Relaxed surfaces of Sr8Al7 (P213)

Miller indices refer to the conventional cell with roughly a = 12.7 Å. A slab's termination, or an adsorbate's site, needn't be the most stable one. Unless it was free, the lattice is the bulk crystal's, which may come from another functional.

A (100) slab (28 Al and 32 Sr atoms, net moment 7.2 μB), relaxed in r2SCAN with the first 14 atoms held:
60
Lattice="12.7589 0 0 0 12.7589 0 0 0 28.0219" pbc="T T F"
Al 0.744 6.313 13.037
Al 7.182 6.374 12.972
Al 2.306 4.074 13.127
Sr 0.596 9.849 13.216
Sr 5.729 3.121 13.27
Sr 3.985 6.976 13.731
Sr 10.31 7.03 13.942
Sr 2.449 0.65 14.079
Sr 8.774 0.596 14.291
Sr 12.162 3.47 14.806
Sr 7.03 9.501 14.752
Al 10.453 10.453 14.895
Al 12.014 12.692 14.985
Al 5.577 12.754 15.05
Sr 10.496 12.262 7.993
Sr 4.152 12.424 8.009
Sr 11.956 3.142 8.424
Sr 7.107 9.302 8.529
Al 8.678 2.186 8.586
Al 0.883 0.219 8.756
Al 7.352 12.587 8.788
Al 0.051 10.666 9.917
Al 6.367 2.063 9.969
Sr 5.689 5.481 9.983
Sr 3.104 8.843 10.07
Sr 11.966 7.302 10.156
Sr 2.859 2.479 10.294
Al 2.182 11.971 10.846
Al 2.257 5.689 10.895
Al 8.597 7.28 10.874
Al 8.553 0.788 10.976
Sr 9.267 4.02 11.333
Al 0.05 4.213 11.518
Sr 9.507 10.403 11.508
Sr 11.948 0.845 11.649
Al 6.33 8.493 11.592
Sr 5.555 11.879 11.704
Sr 7.203 5.499 16.318
Al 6.429 2.113 16.43
Sr 0.811 7.225 16.373
Sr 3.252 4.024 16.514
Al 12.709 10.592 16.504
Sr 3.492 10.399 16.689
Al 4.206 7.167 17.046
Al 4.161 0.9 17.148
Al 10.502 12.068 17.126
Al 10.577 5.592 17.176
Sr 9.9 8.858 17.728
Sr 0.793 0.922 17.866
Sr 9.655 2.464 17.952
Sr 7.07 11.861 18.039
Al 12.707 4.287 18.105
Al 6.392 8.443 18.053
Al 5.407 6.208 19.234
Al 11.876 6.598 19.266
Al 4.081 8.566 19.436
Sr 5.652 2.923 19.493
Sr 0.803 9.521 19.598
Sr 2.263 5.882 20.029
Sr 8.607 6.045 20.013

A (201) slab (56 Al and 64 Sr atoms, net moment 15.9 μB), relaxed in r2SCAN with the first 44 atoms held:
120
Lattice="12.7589 0 0 0 28.5298 0 0 0 26.3117" pbc="T T F"
Sr 12.109 1.156 10.996
Sr 12.162 15.586 11.139
Sr 2.395 3.871 11.212
Sr 9.501 23.196 11.216
Al 10.543 10.776 11.337
Sr 8.828 3.729 11.377
Al 2.151 24.957 11.375
Sr 3.985 19.203 11.746
Al 4.074 6.737 11.97
Al 6.385 13.694 11.973
Sr 10.31 19.157 11.959
Al 8.596 26.373 12.003
Sr 7.189 10.326 12.091
Al 4.229 12.127 12.093
Sr 5.551 24.565 12.1
Al 6.446 27.992 12.055
Sr 2.91 28.086 12.267
Sr 0.65 7.525 12.524
Sr 0.596 22.003 12.57
Sr 0.829 11.783 12.841
Sr 11.95 26.039 12.815
Sr 3.258 15.219 12.906
Sr 9.638 13.311 13.406
Sr 5.57 2.491 13.497
Sr 7.208 16.747 13.47
Sr 6.976 6.527 13.742
Sr 7.03 21.005 13.788
Sr 9.289 0.444 14.045
Sr 11.93 3.965 14.212
Al 10.608 16.402 14.219
Sr 0.809 18.204 14.22
Al 0.067 0.538 14.257
Al 2.216 2.157 14.309
Al 0.005 14.835 14.338
Al 10.453 21.793 14.342
Sr 3.931 9.373 14.353
Sr 10.364 9.327 14.566
Al 8.53 3.573 14.937
Sr 2.449 24.801 14.934
Al 4.163 17.754 14.975
Sr 3.121 5.334 15.096
Sr 8.774 24.659 15.099
Sr 5.783 12.943 15.173
Sr 5.729 27.373 15.315
Sr 9.654 1.881 7.788
Sr 5.446 19.591 7.896
Sr 7.08 5.34 8.016
Sr 7.227 9.804 8.21
Sr 7.004 23.711 8.163
Sr 9.429 17.646 8.315
Sr 0.679 6.796 8.494
Al 10.43 4.947 8.589
Al 10.541 10.465 8.616
Al 0.037 17.739 8.647
Al 2.207 19.27 8.649
Sr 11.999 20.995 8.551
Al 12.525 3.425 8.728
Sr 3.835 26.414 8.795
Sr 10.427 26.421 9.004
Al 8.539 20.756 9.126
Sr 2.272 13.488 9.199
Al 4.049 6.267 9.285
Sr 8.829 13.202 9.4
Sr 3.041 22.419 9.377
Sr 5.816 1.627 9.508
Sr 5.636 15.926 9.615
Al 7.115 26.801 9.7
Al 5.519 12.38 9.764
Al 12.009 12.399 9.842
Al 2.276 16.896 9.935
Al 12.732 9.8 10.038
Al 0.034 24.147 9.952
Al 0.775 26.725 10.009
Sr 3.452 9.521 10.09
Sr 9.835 7.68 10.385
Al 6.263 7.405 10.492
Al 6.383 21.542 10.51
Al 7.21 18.96 10.649
Al 8.689 0.256 10.709
Al 5.634 4.802 10.942
Al 11.91 4.873 10.872
Al 0.791 18.999 10.956
Al 7.17 9.531 15.356
Al 5.53 23.657 15.439
Al 12.014 23.727 15.37
Al 2.309 28.274 15.603
Al 0.831 9.57 15.663
Al 0.003 6.988 15.802
Al 12.643 21.125 15.82
Sr 3.455 20.849 15.926
Sr 9.831 19.009 16.222
Al 7.154 1.805 16.303
Al 6.352 18.73 16.274
Al 6.413 4.383 16.359
Al 8.656 11.633 16.377
Al 5.63 16.13 16.47
Al 11.899 16.15 16.548
Al 0.736 1.729 16.612
Sr 12.015 12.603 16.697
Sr 12.196 26.903 16.804
Sr 9.42 6.111 16.934
Sr 2.449 15.328 16.911
Al 10.429 22.263 17.027
Sr 8.651 15.042 17.112
Al 2.159 7.773 17.186
Sr 4.048 2.109 17.307
Sr 10.215 2.115 17.517
Al 6.146 25.104 17.584
Al 8.586 9.259 17.663
Al 6.416 10.791 17.665
Al 4.162 18.065 17.696
Al 4.051 23.582 17.722
Sr 5.62 7.535 17.761
Sr 7.059 21.733 17.818
Sr 3.049 10.883 17.997
Sr 0.624 4.819 18.148
Sr 0.848 18.726 18.102
Sr 0.701 23.189 18.296
Sr 11.825 8.938 18.416
Sr 3.274 26.649 18.524

A (110) slab (56 Al and 64 Sr atoms, net moment 17.5 μB), relaxed in r2SCAN:
120
Lattice="12.7589 0 0 0 18.0438 0 0 0 34.2665" pbc="T T F"
Sr 3.856 5.985 7.883
Sr 10.389 6.066 8.081
Sr 9.58 10.235 8.116
Al 12.687 3.688 8.424
Al 7.082 6.195 8.825
Al 0.812 6.029 9.082
Sr 9.583 2.283 9.156
Al 12.484 11.398 9.381
Sr 7.056 13.394 9.427
Sr 5.806 9.399 9.642
Al 2.214 3.837 9.811
Al 10.401 12.882 9.823
Sr 0.646 0.912 10.062
Sr 0.743 14.517 10.326
Sr 5.608 3.389 10.396
Al 8.686 7.779 10.381
Al 8.582 5.071 10.831
Sr 12.13 8.558 10.895
Al 4.106 13.969 10.958
Sr 7.117 17.507 10.958
Al 6.464 6.617 11.425
Al 10.513 0.047 11.59
Sr 11.934 4.523 11.633
Sr 2.959 6.618 11.669
Sr 2.406 11.084 11.776
Al 11.915 12.065 11.926
Sr 8.812 10.852 12.132
Al 5.623 12.009 12.076
Sr 9.828 14.846 12.419
Al 6.283 14.599 12.482
Al 12.755 16.999 12.696
Sr 3.477 16.733 12.755
Sr 8.789 2.453 13.214
Sr 2.486 2.71 13.202
Al 5.585 1.475 13.313
Al 12.073 1.514 13.297
Sr 9.294 6.919 13.611
Al 4.055 13.539 13.656
Al 0.075 6.952 13.85
Sr 5.564 9.02 13.762
Sr 5.766 4.999 14.32
Al 10.612 17.522 14.262
Al 2.217 8.48 14.372
Sr 0.638 14.11 14.364
Al 2.328 5.789 14.897
Sr 11.934 10.213 14.867
Sr 7.207 16.886 14.923
Sr 6.992 12.761 15.243
Al 4.245 0.558 15.448
Al 8.541 9.596 15.464
Sr 12.201 4.173 15.669
Al 6.405 2.079 15.797
Sr 3.122 11.239 16.095
Sr 0.869 18.038 16.054
Al 0.767 7.46 16.396
Al 7.201 7.495 16.414
Sr 3.947 15.257 16.713
Sr 10.384 15.138 16.918
Sr 9.697 1.265 17.033
Al 6.384 9.968 16.982
Sr 3.317 3.246 17.233
Sr 4.004 7.417 17.349
Al 0.005 12.587 17.284
Sr 10.326 7.298 17.553
Al 0.822 15.06 17.853
Al 7.147 15.094 17.87
Sr 7.248 4.517 18.213
Sr 9.501 11.315 18.172
Al 0.026 2.431 18.469
Sr 5.822 0.338 18.597
Al 10.624 3.953 18.819
Al 2.162 12.959 18.802
Sr 0.613 9.794 19.024
Sr 0.828 5.669 19.344
Sr 5.554 12.342 19.4
Al 8.708 16.765 19.369
Sr 7.017 8.445 19.902
Al 8.597 14.075 19.894
Sr 12.145 17.556 19.947
Al 4.233 5.033 20.004
Al 6.454 15.603 20.417
Sr 11.943 13.535 20.504
Al 10.434 9.016 20.611
Sr 2.915 15.636 20.656
Al 5.693 2.997 20.969
Al 11.964 3.036 20.954
Sr 8.866 1.801 21.064
Sr 2.41 2.058 21.053
Sr 9.856 5.822 21.512
Al 6.375 5.556 21.57
Sr 3.449 7.709 21.848
Al 12.662 7.956 21.784
Sr 2.432 11.703 22.134
Al 12.002 10.546 22.19
Al 5.536 10.49 22.34
Sr 8.786 11.471 22.491
Sr 9.339 15.937 22.597
Sr 5.555 18.032 22.633
Al 4.134 4.464 22.676
Al 0.084 15.938 22.841
Sr 0.737 5.048 23.308
Al 10.486 8.586 23.308
Sr 5.75 13.997 23.372
Al 2.203 17.483 23.435
Sr 11.987 1.122 23.87
Sr 7.122 8.038 23.94
Al 2.307 14.776 23.886
Sr 7.026 3.599 24.205
Al 4.022 9.673 24.443
Al 8.593 0.674 24.455
Sr 12.186 13.156 24.624
Sr 0.676 9.161 24.84
Al 6.104 11.157 24.886
Sr 3.203 2.228 25.111
Al 7.191 16.525 25.185
Al 0.703 16.36 25.442
Al 6.308 0.823 25.842
Sr 3.201 12.32 26.151
Sr 4.01 16.489 26.186
Sr 10.235 16.57 26.384

A (111) slab (56 Al and 64 Sr atoms, net moment 11.6 μB), relaxed in r2SCAN with the first 46 atoms held:
120
Lattice="18.0438 0 0 9.0219 15.6264 0 0 0 29.3498" pbc="T T F"
Al 9.022 5.209 12.038
Sr 6.543 2.9 12.395
Sr 12.261 4.216 12.395
Sr 18.519 6.952 12.44
Sr 8.262 8.51 12.395
Sr 14.804 11.739 12.44
Sr 20.808 12.562 12.44
Sr 10.166 0.661 12.815
Sr 4.511 6.492 12.815
Sr 12.388 8.474 12.815
Sr 14.293 0.277 12.99
Sr 2.115 3.11 12.99
Sr 10.658 12.24 12.99
Al 15.05 6.278 13.129
Al 23.126 9.895 13.129
Al 15.956 15.08 13.129
Al 17.473 1.431 14.05
Al 26.112 14.417 14.05
Al 10.546 15.406 14.05
Al 9.501 3.731 14.283
Al 7.502 5.533 14.283
Al 10.063 6.363 14.283
Sr 16.012 8.824 15.066
Sr 20.44 9.455 15.066
Sr 17.68 12.974 15.066
Al 20.137 5.864 15.22
Al 13.054 10.881 15.22
Al 20.941 14.507 15.22
Sr 16.872 4.532 15.553
Sr 23.727 12.345 15.553
Sr 13.533 14.375 15.553
Sr 7.75 1.395 16.018
Sr 12.96 6.014 16.018
Sr 6.355 8.217 16.018
Sr 11.897 2.08 16.307
Sr 4.875 4.283 16.307
Sr 10.294 9.263 16.307
Sr 15.724 0.678 16.795
Sr 1.747 1.67 16.795
Sr 9.594 13.278 16.795
Al 18.617 7.295 16.919
Al 15.053 11.482 16.919
Al 20.461 12.476 16.919
Al 21.305 7.091 17.362
Al 13.533 9.257 17.362
Al 19.294 14.905 17.362
Sr 17.731 2.489 7.756
Sr 25.067 14.111 7.756
Sr 11.334 14.653 7.756
Al 13.154 0.375 7.87
Al 2.77 4.047 7.87
Al 11.142 11.204 7.87
Sr 5.445 2.034 8.313
Sr 13.56 3.698 8.313
Sr 8.061 9.894 8.313
Sr 16.892 6.529 8.761
Sr 21.987 11.365 8.761
Sr 15.252 13.359 8.761
Sr 20.966 7.158 9.005
Sr 13.76 9.516 9.005
Sr 19.405 14.578 9.005
Sr 9.593 2.859 9.489
Sr 6.702 5.89 9.489
Sr 10.772 6.878 9.489
Al 15.072 1.021 9.668
Al 2.37 2.063 9.668
Al 9.624 12.542 9.668
Al 19.251 4.468 10.074
Al 12.288 12.348 10.074
Al 22.593 14.438 10.074
Al 12.489 1.295 10.382
Al 3.899 4.163 10.382
Al 10.678 10.168 10.382
Sr 18.044 10.418 10.384
Al 7.522 0.245 10.591
Al 14.071 6.392 10.591
Al 5.473 8.99 10.591
Sr 0 0 10.993
Sr 16.243 3.575 11.511
Al 15.632 8.357 11.549
Al 21.035 9.359 11.549
Sr 24.87 12.28 11.511
Al 17.465 13.537 11.549
Sr 13.018 15.398 11.511
Sr 9.022 5.209 17.352
Al 19.659 4.959 17.752
Al 12.509 11.748 17.752
Al 21.963 14.545 17.752
Al 5.049 1.202 17.932
Al 14.479 3.772 17.932
Al 7.538 10.653 17.932
Sr 18.044 10.418 18.148
Al 6.611 3.22 18.875
Al 11.95 4.115 18.875
Sr 15.826 7.068 18.878
Al 8.505 8.291 18.875
Sr 22.053 10.172 18.878
Sr 16.252 14.013 18.878
Al 0 0 19.066
Sr 9.474 1.906 19.88
Sr 17.232 3.369 19.908
Sr 5.936 6.469 19.88
Sr 11.656 7.251 19.88
Sr 24.554 13.239 19.908
Sr 12.345 14.645 19.908
Sr 13.601 1.382 20.208
Sr 3.418 3.156 20.208
Sr 10.047 11.088 20.208
Al 6.218 1.093 20.308
Al 13.988 4.838 20.308
Al 6.86 9.695 20.308
Sr 19.742 7.132 20.377
Sr 14.349 10.59 20.377
Sr 20.04 13.531 20.377
Al 17.251 9.144 21.18
Al 19.544 10.368 21.18
Al 17.337 11.741 21.18
Al 16.582 0.421 21.339
Al 1.095 1.055 21.339
Al 9.388 14.15 21.339
